Relaxed structures: bilayer MgBr2

The layers stand free in vacuum.

One layer alone (2 Br and 1 Mg atoms), relaxed in r2SCAN+rVV10:
3
Lattice="3.8266 0 0 -1.9133 3.314 0 0 0 25.92" pbc="T T F"
Br 1.913 1.105 14.606
Mg 0 0 16.107
Br 0 2.209 17.608
